Relaxed structures from a DFT study of interstitial O in amorphous InGaZnO4 of low density (5.24 g/cm³)

They can include metastable forms and reference structures, such as a clean host or a free molecule. Learned potentials proposed many of the starting structures, and made any amorphous part.

A periodic cell (Ga24In24O97Zn24, charge -2), relaxed in r2SCAN:
169
Lattice="13.4749 0 0 0 13.4749 0 0 0 13.4749" pbc="T T T"
O 8.249 3.615 0.114
In 7.021 5.503 0.163
O 9.464 12.243 0.244
O 2.864 5.589 0.265
Zn 11.997 5.926 0.388
O 5.507 7.279 0.419
O 10.875 1.352 0.515
O 1.22 8.771 0.492
O 10.39 6.855 0.603
O 13.349 0.066 0.737
O 11.592 4.022 0.917
Zn 10.526 8.731 0.949
O 2.836 0.423 1.032
In 1.372 6.843 1.155
O 8.793 9.458 1.407
Zn 0.212 10.124 1.359
In 9.641 2.854 1.499
O 1.419 3.916 1.708
Ga 1.277 13.055 1.777
Zn 11.863 0.616 2.013
O 7.707 6.009 1.993
Zn 8.922 12.873 1.974
O 13.023 6.388 2.127
O 11.995 9.476 2.073
Zn 9.612 5.977 2.172
Zn 5.002 6.986 2.228
O 1.39 11.307 2.259
O 7.272 11.762 2.35
O 5.203 5.03 2.425
O 8.977 1.164 2.537
In 13.009 3.949 2.496
O 2.854 6.833 2.624
In 3.219 4.513 2.723
Ga 3.392 0.909 2.815
Ga 8.361 10.331 2.913
O 9.544 4.131 3.12
O 12.073 2.067 3.326
O 12.515 12.778 3.334
O 1.783 0.235 3.43
O 3.639 2.589 3.427
O 4.954 0.229 3.523
In 7.062 4.705 3.457
In 11.999 7.779 3.451
O 9.685 11.575 3.477
In 11.748 10.937 3.724
Ga 6.227 12.416 3.685
O 10.165 6.886 3.763
O 6.739 2.808 4.004
O 4.945 7.589 4.109
Zn 8.197 1.625 4.215
O 12.714 4.411 4.412
Ga 3.154 7.11 4.431
O 8.019 9.342 4.435
O 5.562 10.877 4.438
In 1.372 11.773 4.381
Zn 5.123 2.06 4.575
O 0.168 10.063 4.61
O 11.065 9.329 4.711
In 10.856 3.395 4.757
O 2.875 5.287 4.753
In 12.506 0.639 5.043
O 7.447 13.23 4.979
O 13.096 7.268 5.128
O 7.704 5.718 5.175
In 6.153 8.804 5.243
Zn 9.237 12.284 5.316
Ga 9.442 6.32 5.393
O 9.342 2.296 5.57
O 2.316 8.227 5.567
Ga 9.502 9.323 5.606
Ga 12.494 5.645 5.731
O 2.962 11.941 5.745
Ga 0.544 8.744 5.903
Ga 4.601 11.265 5.938
O 0.401 12.865 5.939
O 10.801 13.185 5.893
O 10.72 5.156 5.983
O 12.168 2.187 6.434
Ga 3.013 4.528 6.403
O 5.458 1.543 6.459
O 9.615 7.784 6.525
Ga 6.708 0.207 6.672
O 2.359 2.848 6.691
O 4.775 9.592 6.677
O 9.289 10.802 6.673
O 4.859 4.499 6.777
O 6.806 7.762 6.977
In 10.12 1.237 7.148
In 6.732 5.613 7.076
O 5.682 12.215 7.11
O 13.373 4.964 7.154
Zn 2.999 9.032 7.226
O 1.368 10.169 7.259
Zn 0.157 3.028 7.42
In 1.691 12.312 7.437
Ga 5.486 2.955 7.645
O 2.459 5.803 7.678
O 0.145 7.981 7.694
O 8.138 0.401 7.77
O 7.171 3.55 7.83
O 8.652 5.729 8.038
Ga 0.686 6.243 8.169
Zn 8.734 7.616 8.214
Zn 10.12 10.95 8.342
Ga 2.703 2.081 8.361
Zn 5.632 8.369 8.393
O 2.647 0.258 8.625
O 10.098 2.86 8.604
Ga 8.713 4.057 8.73
O 3.656 8.214 8.834
Ga 5.539 11.552 8.84
In 0.171 9.723 8.931
O 5.862 6.211 9.048
O 10.347 0.133 9.109
O 4.338 2.709 9.091
O 1.23 2.87 9.084
In 3.787 6.173 9.202
O 6.411 9.961 9.174
O 3.817 11.129 9.202
O 11.746 10.662 9.342
O 0.68 11.833 9.366
Ga 8.39 13.188 9.523
Zn 12.338 12.752 9.565
O 12.622 1.19 9.726
O 8.956 8.529 9.848
O 8.959 11.428 9.829
O 6.495 12.807 9.77
Ga 10.927 1.807 9.858
O 0.268 5.985 9.882
Ga 7.884 9.998 10.235
In 2.58 12.37 10.396
O 8.221 4.304 10.477
Zn 3.798 9.406 10.457
Zn 0.565 2.068 10.646
Zn 6.942 5.808 10.615
O 3.281 5.14 10.883
Zn 5.719 0.451 11.038
O 13.435 8.879 10.955
O 8.429 0.611 11.202
In 4.556 3.479 11.174
Ga 0.638 6.955 11.288
O 4.998 8.116 11.251
In 11.837 10.323 11.479
O 2.599 10.551 11.505
O 6.105 2.19 11.565
O 10.466 2.28 11.568
O 11.804 12.559 11.626
O 3.998 13.396 11.625
In 8.133 2.696 11.728
O 2.243 7.761 11.655
O 1.338 0.161 11.766
Zn 9.24 7.954 11.753
O 7.512 9.861 12.033
O 5.695 5.053 12.083
O 7.78 6.84 12.104
O 0.142 2.912 12.277
Ga 1.414 9.437 12.262
In 10.112 0.174 12.393
O 3.046 2.655 12.407
In 4.05 6.611 12.367
Zn 6.41 8.377 12.538
O 10.385 9.331 12.481
Ga 13.415 12.728 12.581
Ga 2.881 0.864 12.713
O 0.189 6.018 12.845
O 0.009 10.872 12.83
Zn 11.864 2.761 12.909
In 1.604 4.115 13.014
Zn 8.714 10.586 13.289

A periodic cell (Ga24In24O97Zn24, charge -2), relaxed in HSE06:
169
Lattice="13.4749 0 0 0 13.4749 0 0 0 13.4749" pbc="T T T"
O 8.295 3.56 0.06
In 7.029 5.434 0.149
O 2.774 5.608 0.215
O 9.371 12.289 0.244
Zn 11.875 5.969 0.26
O 5.498 7.195 0.414
O 10.919 1.34 0.533
O 10.267 6.94 0.465
O 1.189 8.72 0.483
O 13.404 0.004 0.748
O 11.616 4.061 0.676
O 2.862 0.402 1.035
Zn 10.522 8.81 0.991
In 1.227 6.781 1.138
O 8.765 9.493 1.434
Zn 0.225 10.092 1.372
In 9.688 2.878 1.457
O 1.242 4.055 1.744
Ga 1.335 12.985 1.772
Zn 11.972 0.63 2.018
O 7.754 5.641 2.005
Zn 8.867 12.961 1.97
O 12.822 6.426 2.088
Zn 4.734 7.013 2.129
O 11.988 9.494 2.125
Zn 9.627 5.965 2.157
O 1.416 11.254 2.295
O 7.252 11.815 2.367
O 8.879 1.274 2.5
In 12.73 4.093 2.461
O 4.966 5.096 2.526
O 2.661 6.809 2.644
Ga 3.376 0.922 2.814
In 3.002 4.503 2.853
Ga 8.344 10.389 2.925
O 10.252 4.182 2.954
O 1.796 0.201 3.417
O 12.129 2.026 3.365
O 3.581 2.6 3.438
O 12.547 12.737 3.363
O 4.952 0.29 3.514
In 11.914 7.816 3.493
O 9.674 11.624 3.465
In 6.715 4.83 3.565
O 10.033 7.004 3.714
Ga 6.215 12.476 3.693
In 11.712 10.947 3.772
O 6.687 2.892 4.034
O 4.805 7.71 3.971
Zn 8.178 1.742 4.213
O 12.924 4.359 4.442
Ga 3.077 7.149 4.419
O 5.49 10.966 4.428
In 1.333 11.791 4.403
O 7.944 9.434 4.459
Zn 5.094 2.064 4.584
O 10.986 9.353 4.75
O 0.116 10.111 4.683
In 11.013 3.373 4.833
O 2.845 5.339 4.83
In 12.511 0.639 5.037
O 7.432 13.288 4.987
O 13.103 7.313 5.088
In 6.016 8.879 5.134
O 7.747 5.623 5.172
Zn 9.216 12.311 5.3
Ga 9.441 6.336 5.356
O 9.385 2.361 5.537
O 2.295 8.256 5.59
Ga 9.414 9.348 5.645
Ga 12.612 5.652 5.671
O 2.924 11.988 5.762
O 10.809 5.245 5.865
Ga 0.536 8.774 5.925
O 10.784 13.224 5.867
Ga 4.573 11.355 5.957
O 0.386 12.892 5.968
O 12.183 2.2 6.425
O 5.464 1.57 6.475
Ga 3.018 4.566 6.47
O 9.483 7.787 6.546
Ga 6.704 0.229 6.692
O 2.393 2.867 6.702
O 6.501 7.652 6.722
O 4.755 9.686 6.662
O 9.304 10.856 6.677
O 4.863 4.538 6.824
In 10.076 1.239 7.115
O 13.409 4.991 7.146
In 6.793 5.638 7.089
O 5.688 12.241 7.142
Zn 3.018 9.055 7.236
O 1.379 10.181 7.295
Zn 0.208 3.05 7.377
In 1.664 12.329 7.45
Ga 5.491 2.984 7.653
O 0.135 7.996 7.694
O 8.132 0.413 7.791
O 7.177 3.58 7.829
O 2.467 5.819 7.755
O 8.754 5.681 8.024
Ga 0.688 6.259 8.196
Zn 5.689 8.391 8.281
Zn 10.176 11.111 8.322
Ga 2.733 2.053 8.352
Zn 9.183 7.458 8.408
O 2.67 0.23 8.63
O 10.093 2.798 8.599
Ga 8.728 4.014 8.733
O 3.732 8.223 8.811
Ga 5.648 11.473 8.844
In 0.185 9.723 8.946
O 10.355 0.058 9.047
O 4.354 2.686 9.092
O 1.246 2.825 9.053
O 5.971 6.238 9.054
O 6.579 9.893 9.104
In 3.901 6.203 9.178
O 11.785 10.685 9.344
O 3.944 11.092 9.296
O 0.739 11.811 9.389
Ga 8.406 13.138 9.536
Zn 12.405 12.715 9.593
O 12.63 1.143 9.708
Ga 10.928 1.717 9.824
O 8.994 11.374 9.841
O 6.542 12.753 9.79
O 0.146 6.02 9.871
O 9.131 8.406 10.007
Ga 8.007 9.877 10.251
In 2.641 12.326 10.405
O 8.253 4.264 10.475
Zn 3.825 9.377 10.474
Zn 0.58 2.03 10.608
Zn 6.969 5.771 10.645
O 3.365 5.136 10.816
O 13.419 8.888 10.944
Zn 5.741 0.394 11.048
O 8.477 0.587 11.19
In 4.558 3.444 11.178
Ga 0.608 6.948 11.276
O 4.978 8.063 11.278
O 6.117 2.155 11.52
O 10.499 2.201 11.531
In 11.837 10.315 11.478
O 2.601 10.517 11.518
O 2.216 7.739 11.613
O 4.016 13.378 11.641
In 8.136 2.644 11.703
O 11.823 12.544 11.652
O 1.372 0.114 11.772
Zn 9.356 7.816 12.005
O 7.51 9.817 12.022
O 5.705 4.993 12.095
O 7.775 6.794 12.155
O 0.205 2.85 12.254
In 4.022 6.561 12.347
Ga 1.408 9.406 12.26
In 10.138 0.163 12.424
O 3.072 2.646 12.454
Zn 6.411 8.324 12.527
O 10.393 9.407 12.537
Ga 13.448 12.69 12.585
Ga 2.894 0.846 12.714
Zn 11.896 2.721 12.814
O 0.113 6.05 12.82
O 0.015 10.842 12.836
In 1.58 4.052 13.092
Zn 8.674 10.601 13.289
